Relaxed point defects in Ti3N4 (C2/m)

Each is one defect in a periodic cell, named by the atoms that it adds and removes. Nearby atoms may have rearranged, and its site needn't be the most stable one. Unless it was free, the lattice is the bulk crystal's, which may come from another functional.

One interstitial He atom (HeN12Ti9), relaxed in r2SCAN with the lattice free:
22
Lattice="-1.0703 2.9772 5.1615 3.8595 -1.4884 4.9895 1.07 5.9536 -5.1611" pbc="T T T"
Ti 0.607 4.462 -2.626
N 1.728 4.467 -0.855
He 0.083 2.975 -0.01
N 3.384 2.984 0.652
N 3.369 5.947 0.663
Ti 2.136 1.467 1.101
Ti 2.134 4.484 1.088
Ti 2.121 7.436 1.073
N 0.853 0.001 1.943
N 0.854 5.95 1.936
N 0.868 2.973 2.017
Ti -0.439 1.492 2.605
Ti -0.451 4.466 2.569
N 3.159 1.488 2.951
N 3.174 4.459 3.025
Ti 1.893 -0.024 3.88
Ti 1.891 2.993 3.868
Ti 1.905 5.954 3.896
N 0.642 1.476 4.317
N 0.658 4.468 4.308
N 2.298 2.97 5.822
N 2.103 1.488 8.194
